Relaxed surfaces of FeNi4 (Cmmm)

Miller indices refer to the conventional cell with roughly a = 3.5 Å, b = 17.5 Å, c = 3.5 Å. A slab's termination, or an adsorbate's site, needn't be the most stable one. Unless it was free, the lattice is the bulk crystal's, which may come from another functional.

A (151) slab (8 Fe and 32 Ni atoms, net moment 44.4 μB), relaxed in RPBE:
40
Lattice="5.0579 0 0 1.2542 10.9271 0 0 0 20.3542" pbc="T T F"
Fe 1.259 0.725 7.12
Ni 3.787 0.727 7.114
Ni 2.516 2.925 7.114
Ni 5.062 2.924 7.113
Ni 1.255 5.104 7.104
Fe 3.787 5.124 7.116
Ni 2.512 7.308 7.147
Ni 5.043 7.288 7.127
Ni 1.242 9.484 7.109
Ni 3.789 9.471 7.109
Ni 3.792 3.646 9.147
Fe 1.261 3.663 9.109
Ni 2.523 5.814 9.13
Ni 5.05 5.835 9.149
Ni 2.514 10.201 9.14
Fe 5.044 10.194 9.102
Ni 2.525 1.464 9.152
Ni 5.055 1.463 9.152
Ni 1.252 8.016 9.172
Ni 3.781 8.029 9.162
Ni 2.527 0 11.202
Ni 1.265 2.19 11.214
Ni 2.527 4.375 11.183
Ni 5.056 4.361 11.192
Ni 1.256 6.576 11.224
Ni 3.787 6.555 11.205
Fe 2.518 8.728 11.245
Ni 5.045 8.744 11.207
Ni 1.254 10.926 11.202
Fe 3.793 2.196 11.252
Fe 1.266 0.738 13.234
Ni 3.796 0.736 13.24
Ni 2.537 2.906 13.246
Ni 5.048 2.919 13.246
Ni 1.267 5.083 13.207
Ni 3.794 5.102 13.227
Fe 5.05 7.266 13.238
Ni 1.263 9.465 13.241
Ni 3.775 9.466 13.242
Ni 2.524 7.286 13.25

A (151) slab with H added as an adsorbate (8 Fe, 1 H and 32 Ni atoms, net moment 44.9 μB), relaxed in RPBE with the first 20 atoms held:
41
Lattice="5.0579 0 0 1.2542 10.9271 0 0 0 20.3542" pbc="T T F"
Fe 1.259 0.725 5.87
Ni 3.787 0.727 5.864
Ni 2.516 2.925 5.864
Ni 5.062 2.924 5.863
Ni 1.255 5.104 5.854
Fe 3.787 5.124 5.866
Ni 2.512 7.308 5.897
Ni 5.043 7.288 5.877
Ni 1.242 9.484 5.859
Ni 3.789 9.471 5.859
Ni 2.525 1.464 7.902
Ni 5.055 1.463 7.902
Ni 3.792 3.646 7.897
Fe 1.261 3.663 7.859
Ni 2.523 5.814 7.88
Ni 5.05 5.835 7.899
Ni 1.252 8.016 7.922
Ni 3.781 8.029 7.912
Ni 2.514 10.201 7.89
Fe 5.044 10.194 7.852
Ni 2.528 4.376 9.929
Ni 5.057 4.364 9.941
Ni 1.266 2.189 9.962
Fe 3.794 2.195 10.001
Ni 1.259 6.578 9.975
Ni 3.786 6.557 9.955
Fe 2.518 8.727 9.984
Ni 5.045 8.747 9.966
Ni 1.254 10.923 9.956
Ni 3.783 10.925 9.957
Ni 3.797 0.732 11.985
Fe 1.267 0.762 11.984
Ni 2.541 2.904 11.992
Ni 5.046 2.922 11.991
Ni 1.272 5.078 11.952
Ni 3.791 5.101 11.97
Fe 5.051 7.239 11.982
Ni 2.525 7.291 12.029
Ni 1.266 9.463 12.021
Ni 3.774 9.465 12.022
H 2.52 8.741 12.961

A (151) slab with H added as an adsorbate (8 Fe, 1 H and 32 Ni atoms, net moment 44.8 μB), relaxed in RPBE with the first 20 atoms held:
41
Lattice="5.0579 0 0 1.2542 10.9271 0 0 0 20.3542" pbc="T T F"
Fe 1.259 0.725 5.87
Ni 3.787 0.727 5.864
Ni 2.516 2.925 5.864
Ni 5.062 2.924 5.863
Ni 1.255 5.104 5.854
Fe 3.787 5.124 5.866
Ni 2.512 7.308 5.897
Ni 5.043 7.288 5.877
Ni 1.242 9.484 5.859
Ni 3.789 9.471 5.859
Ni 2.525 1.464 7.902
Ni 5.055 1.463 7.902
Ni 3.792 3.646 7.897
Fe 1.261 3.663 7.859
Ni 2.523 5.814 7.88
Ni 5.05 5.835 7.899
Ni 1.252 8.016 7.922
Ni 3.781 8.029 7.912
Ni 2.514 10.201 7.89
Fe 5.044 10.194 7.852
Ni 2.525 4.374 9.92
Ni 5.054 4.365 9.946
Ni 0 -0.001 9.95
Ni 2.526 -0.001 9.951
Ni 1.267 2.193 9.969
Fe 3.793 2.196 10.005
Ni 3.786 6.55 9.955
Ni 1.253 6.571 9.972
Fe 2.516 8.726 9.995
Ni 5.044 8.742 9.958
Fe 1.265 0.733 11.983
Ni 3.788 0.734 11.984
Ni 2.532 2.904 12.025
Ni 5.051 2.899 11.991
Ni 1.264 5.079 11.98
Ni 3.794 5.099 12.001
Ni 2.522 7.301 11.992
Fe 5.05 7.264 11.982
Ni 1.26 9.467 11.987
Ni 3.773 9.468 11.988
H 2.532 4.407 12.92

A (151) slab with OH added as an adsorbate (8 Fe, 1 H, 32 Ni and 1 O atoms, net moment 45.3 μB), relaxed in RPBE with the first 20 atoms held:
42
Lattice="5.0579 0 0 1.2542 10.9271 0 0 0 20.3542" pbc="T T F"
Fe 1.259 0.725 5.87
Ni 3.787 0.727 5.864
Ni 2.516 2.925 5.864
Ni 5.062 2.924 5.863
Ni 1.255 5.104 5.854
Fe 3.787 5.124 5.866
Ni 2.512 7.308 5.897
Ni 5.043 7.288 5.877
Ni 1.242 9.484 5.859
Ni 3.789 9.471 5.859
Ni 2.525 1.464 7.902
Ni 5.055 1.463 7.902
Ni 3.792 3.646 7.897
Fe 1.261 3.663 7.859
Ni 2.523 5.814 7.88
Ni 5.05 5.835 7.899
Ni 1.252 8.016 7.922
Ni 3.781 8.029 7.912
Ni 2.514 10.201 7.89
Fe 5.044 10.194 7.852
Ni 2.535 0.004 9.94
Ni 2.528 4.378 9.92
Ni 5.056 4.365 9.93
Ni 1.266 2.192 9.955
Fe 3.796 2.198 9.991
Ni 1.25 6.581 9.981
Ni 3.777 6.567 9.984
Fe 2.521 8.726 9.993
Ni 5.055 8.736 9.967
Ni 1.264 10.91 9.973
Ni 1.275 5.038 11.927
Ni 3.788 9.518 11.946
Fe 1.272 0.763 11.979
Ni 3.792 0.758 11.982
Ni 2.543 2.902 11.988
Ni 5.051 2.919 11.988
Ni 3.801 5.076 11.968
Ni 2.574 7.268 12.047
Ni 1.279 9.536 12.045
Fe 5.022 7.217 12.054
O 1.23 8.008 13.402
H 1.307 8.017 14.369

A (151) slab with OH added as an adsorbate (8 Fe, 1 H, 32 Ni and 1 O atoms, net moment 45.3 μB), relaxed in RPBE with the first 20 atoms held:
42
Lattice="5.0579 0 0 1.2542 10.9271 0 0 0 20.3542" pbc="T T F"
Fe 1.259 0.725 5.87
Ni 3.787 0.727 5.864
Ni 2.516 2.925 5.864
Ni 5.062 2.924 5.863
Ni 1.255 5.104 5.854
Fe 3.787 5.124 5.866
Ni 2.512 7.308 5.897
Ni 5.043 7.288 5.877
Ni 1.242 9.484 5.859
Ni 3.789 9.471 5.859
Ni 2.525 1.464 7.902
Ni 5.055 1.463 7.902
Ni 3.792 3.646 7.897
Fe 1.261 3.663 7.859
Ni 2.523 5.814 7.88
Ni 5.05 5.835 7.899
Ni 1.252 8.016 7.922
Ni 3.781 8.029 7.912
Ni 2.514 10.201 7.89
Fe 5.044 10.194 7.852
Ni 2.526 4.372 9.924
Ni 5.054 4.358 9.931
Ni 3.784 6.556 9.941
Ni 0.004 0.001 9.959
Ni 2.527 0.016 9.977
Ni 1.259 2.182 9.964
Fe 3.786 2.18 10.011
Ni 1.252 6.569 9.96
Fe 2.505 8.727 9.989
Ni 5.061 8.745 9.965
Ni 3.756 9.406 11.944
Ni 3.747 0.716 12.045
Ni 2.531 2.93 11.982
Ni 5.04 2.967 11.967
Ni 1.265 5.082 11.951
Ni 3.79 5.108 11.968
Fe 5.046 7.24 11.978
Ni 2.522 7.26 11.981
Ni 1.21 9.414 12.044
Fe 1.3 0.783 12.051
O 0.052 0.011 13.421
H 0.047 0.013 14.392
